Relaxed structures: P21/c La2Si2O7(001) on Cmcm TlI(111)

2 cells of La2Si2O7(001) on 2 of TlI(111), with [010] along [11-2]; the film is strained by −0.2% and −2.3% in the plane and +1.1% along its normal. The learned potential PET-MAD placed the film on the substrate, for up to three pairs of terminations. DFT then relaxed up to 6 Å on each side of the interface, with the rest of the substrate held and the rest of the film rigid, and the same atoms of each slab alone.

The interface (24 I, 24 La, 84 O, 24 Si and 24 Tl atoms), relaxed in r2SCAN+rVV10:
180
Lattice="-5.2786 6.7751 0 -8.3695 -6.7751 0 0 0 53.76" pbc="T T F"
Tl -7.392 -5.753 7.12
I -6.997 -2.335 7.082
Tl -5.847 1.022 7.12
I -5.452 4.44 7.082
I -9.033 1.631 7.863
I -2.209 1.631 7.863
Tl -10.075 -1.714 7.97
Tl -3.251 -1.714 7.97
Tl -5.905 -2.988 10.244
Tl -4.359 3.787 10.244
I -12.337 0.483 10.414
I -5.513 0.483 10.414
I -9.043 -2.26 11.151
I -7.498 4.515 11.151
Tl -8.68 1.218 11.262
Tl -1.855 1.218 11.262
Tl -11.189 -0.213 13.658
Tl -4.365 -0.213 13.658
I -5.513 -3.515 13.761
I -3.968 3.261 13.761
I -7.493 0.501 14.518
I -0.669 0.501 14.518
Tl -8.641 -2.801 14.622
Tl -7.095 3.974 14.622
Tl -9.644 2.548 16.987
Tl -2.82 2.548 16.987
I -10.792 -0.754 17.09
I -3.968 -0.754 17.09
I -7.493 -3.514 17.848
I -5.947 3.261 17.848
Tl -7.095 -0.04 17.951
Tl -0.271 -0.04 17.951
Tl -2.796 -1.432 20.195
Tl -9.698 -1.337 20.427
I -2.42 2.076 20.375
I -9.215 2.09 20.511
I -5.9 -0.715 20.968
Tl -7.087 -4.048 21.186
I -12.823 -0.707 21.325
Tl -5.637 2.713 21.255
Tl -1.206 1.422 23.544
I -8.876 -1.938 23.731
I -4.392 1.83 24.158
Tl -5.721 -1.49 24.262
Tl -7.692 2.062 25.192
Tl -11.848 -1.456 25.304
I -6.152 -4.669 25.512
I -1.905 -1.184 25.672
O -6.652 -0.215 26.461
O -2.504 3.077 26.778
La -8.676 -3.388 27.249
O -8.97 -1.235 27.31
La -4.49 0.139 27.324
Si -7.888 -0.072 27.537
O -8.464 1.437 27.478
O -4.882 2.224 27.632
O -4.27 4.858 27.691
Si -3.737 3.343 27.816
O -11.132 0.693 28.876
La -9.793 2.64 28.906
O -7.077 4.056 28.9
O -6.99 -3.022 29.015
O -7.197 -0.282 29.038
La -5.701 6.042 28.95
O -4.888 -1.525 29.133
O -2.841 0.411 29.098
O -9.109 -4.871 29.167
O -3.097 3.145 29.336
Si -6.454 -1.602 29.637
Si -2.276 1.81 29.75
Si -11.189 0.302 30.424
Si -7.029 3.669 30.45
O -10.197 -0.881 30.932
O -12.728 0.008 30.896
O -6.027 2.485 30.931
O -8.556 3.374 30.953
La -7.782 -4.128 31.23
O -6.523 -1.754 31.236
La -3.613 -0.762 31.242
O -10.748 1.722 31.156
O -6.56 5.088 31.16
O -2.249 1.556 31.33
O -9.259 -2.879 32.394
Si -9.952 -1.431 32.45
O -5.071 0.506 32.404
Si -5.767 1.953 32.453
La -9.42 2.327 33.138
La -5.236 5.715 33.138
O -11.307 -1.701 33.295
O -9.047 -0.407 33.33
O -7.122 1.686 33.295
O -4.862 2.98 33.33
O -8.406 -5.36 33.44
O -4.222 -1.973 33.44
O -6.625 -3.441 33.484
O -2.441 -0.054 33.484
La -6.683 -1.026 33.64
La -2.498 2.362 33.64
Si -7.183 -4.724 34.301
Si -2.999 -1.336 34.301
O -11.238 1.019 34.314
O -7.053 4.407 34.314
La -10.424 -0.72 35.529
O -8.765 2.06 35.468
La -6.239 2.667 35.529
O -4.58 5.448 35.468
O -10.06 -3.24 35.685
O -5.875 0.148 35.685
O -7.621 -4.357 35.823
O -3.436 -0.97 35.823
O -8.03 -1.677 35.902
O -3.845 1.71 35.902
Si -8.562 -3.151 36.356
Si -4.377 0.237 36.356
Si -8.993 1.98 37.058
Si -4.808 5.368 37.058
O -9.524 0.506 37.511
O -5.34 3.894 37.511
O -4.655 -3.587 37.589
O -0.47 -0.199 37.589
O -11.681 -1.317 37.731
O -7.496 2.071 37.731
O -8.79 -3.233 37.946
La -7.126 -0.446 37.887
O -4.605 0.154 37.946
La -2.941 2.941 37.887
Si -5.091 -3.223 39.112
O -6.315 -2.191 39.099
Si -0.906 0.165 39.112
O -2.131 1.197 39.099
La -10.868 -0.144 39.773
La -6.683 3.244 39.773
O -5.649 -4.505 39.929
O -1.464 -1.117 39.929
O -8.055 -5.973 39.975
O -3.871 -2.585 39.975
O -10.432 -2.862 40.118
O -8.509 -0.763 40.087
O -6.247 0.526 40.118
O -4.324 2.625 40.087
La -8.132 -3.498 40.277
La -3.947 -0.11 40.277
Si -7.608 0.273 40.956
O -8.266 1.737 41.004
Si -3.423 3.661 40.956
O -4.081 5.125 41.004
O -11.028 0.668 42.156
La -9.783 2.934 42.2
O -6.843 4.055 42.156
La -5.598 6.321 42.2
O -6.851 -2.881 42.256
O -2.666 0.506 42.256
O -9.015 -4.579 42.406
O -4.831 -1.192 42.406
O -7.342 -0.278 42.468
O -3.157 3.11 42.468
Si -6.347 -1.469 42.949
Si -2.163 1.918 42.949
Si -11.096 0.419 43.746
Si -6.912 3.807 43.746
O -10.199 -0.847 44.202
O -12.658 0.218 44.227
O -6.014 2.541 44.202
O -8.473 3.606 44.227
La -7.827 -3.792 44.416
La -3.642 -0.404 44.416
O -10.68 1.86 44.432
O -6.495 5.248 44.432
O -6.254 -1.842 44.496
O -2.069 1.545 44.496
O -8.995 -2.56 45.791
Si -9.678 -1.113 45.777
O -4.811 0.828 45.791
Si -5.494 2.275 45.777
O -8.653 0.103 46.093
O -4.468 3.49 46.093
La -8.941 2.188 46.156
La -4.756 5.576 46.156
O -11.015 -0.884 46.678
O -6.83 2.503 46.678

The strained slab of P21/c La2Si2O7(001) alone (24 La, 84 O and 24 Si atoms), relaxed in r2SCAN+rVV10:
132
Lattice="-5.2786 6.7751 0 -8.3695 -6.7751 0 0 0 33.6" pbc="T T F"
O -10.463 -3.591 6.715
O -4.666 2.381 6.742
O -7.014 -0.505 7.23
La -8.478 -3.045 7.41
Si -3.533 3.315 7.418
O -4.088 4.796 7.724
O -9.443 -1.206 8.021
O -8.545 1.488 7.994
Si -8.295 -0.109 8.133
La -5.784 1.382 8.285
O -3.399 2.563 8.964
O -6.668 3.694 9.008
O -11.283 0.846 9.117
La -5.329 5.994 9.062
O -6.785 -2.8 9.249
La -9.854 2.835 9.204
O -9.079 -4.494 9.296
O -2.264 0.15 9.283
O -5.057 -0.813 9.645
O -7.628 -0.186 9.693
Si -2.195 1.728 9.706
Si -6.535 -1.358 10.034
Si -6.873 3.644 10.596
Si -11.172 0.416 10.663
O -8.448 3.521 11.027
O -10.214 -0.808 11.134
O -5.987 2.371 11.117
O -12.693 0.123 11.176
O -2.378 1.714 11.332
O -10.658 1.827 11.347
O -6.345 5.038 11.251
La -7.798 -4.034 11.396
La -3.409 -0.614 11.392
O -6.664 -1.79 11.574
O -9.272 -2.848 12.592
Si -9.925 -1.38 12.639
O -4.999 0.504 12.65
Si -5.704 1.939 12.677
La -9.384 2.366 13.33
La -5.199 5.754 13.33
O -11.271 -1.662 13.487
O -9.011 -0.369 13.522
O -7.086 1.725 13.487
O -4.826 3.019 13.522
O -8.37 -5.321 13.633
O -4.185 -1.934 13.633
O -6.589 -3.403 13.676
O -2.404 -0.015 13.676
La -6.646 -0.987 13.832
La -2.462 2.401 13.832
Si -7.147 -4.685 14.493
Si -2.962 -1.297 14.493
O -11.201 1.058 14.507
O -7.016 4.446 14.507
La -10.387 -0.681 15.721
O -8.728 2.099 15.66
La -6.202 2.706 15.721
O -4.543 5.486 15.66
O -10.023 -3.201 15.878
O -5.838 0.187 15.878
O -7.584 -4.319 16.016
O -3.399 -0.931 16.016
O -7.993 -1.638 16.095
O -3.809 1.749 16.095
Si -8.525 -3.112 16.549
Si -4.341 0.276 16.549
Si -8.956 2.019 17.25
Si -4.771 5.407 17.25
O -9.488 0.545 17.704
O -5.303 3.933 17.704
O -4.618 -3.548 17.781
O -0.433 -0.16 17.781
O -11.645 -1.278 17.923
O -7.46 2.109 17.923
O -8.753 -3.195 18.139
La -7.089 -0.408 18.08
O -4.569 0.193 18.139
La -2.905 2.98 18.08
Si -5.054 -3.184 19.305
O -6.279 -2.152 19.292
Si -0.869 0.204 19.305
O -2.094 1.236 19.292
La -10.831 -0.105 19.965
La -6.646 3.283 19.965
O -5.612 -4.466 20.122
O -1.427 -1.078 20.122
O -8.019 -5.934 20.168
O -3.834 -2.546 20.168
O -10.396 -2.823 20.31
O -8.472 -0.724 20.279
O -6.211 0.565 20.31
O -4.287 2.664 20.279
La -8.095 -3.459 20.47
La -3.911 -0.071 20.47
Si -7.571 0.312 21.149
Si -3.386 3.7 21.149
O -8.229 1.776 21.196
O -4.045 5.163 21.196
O -10.991 0.707 22.348
O -6.806 4.094 22.348
O -6.814 -2.843 22.448
O -2.629 0.545 22.448
La -9.746 2.973 22.392
La -5.562 6.36 22.392
O -8.979 -4.541 22.599
O -4.794 -1.153 22.599
O -7.305 -0.239 22.66
O -3.121 3.149 22.66
Si -6.311 -1.43 23.141
Si -2.126 1.957 23.141
Si -11.06 0.458 23.939
Si -6.875 3.845 23.939
O -10.162 -0.808 24.394
O -12.621 0.257 24.42
O -5.978 2.58 24.394
O -8.437 3.645 24.42
La -7.79 -3.753 24.609
La -3.606 -0.365 24.609
O -10.643 1.899 24.624
O -6.458 5.287 24.624
O -6.217 -1.804 24.689
O -2.032 1.584 24.689
O -8.959 -2.521 25.984
Si -9.642 -1.074 25.969
O -4.774 0.867 25.984
Si -5.457 2.313 25.969
O -8.616 0.141 26.286
La -8.904 2.227 26.349
O -4.431 3.529 26.286
La -4.719 5.614 26.349
O -10.979 -0.845 26.871
O -6.794 2.542 26.871
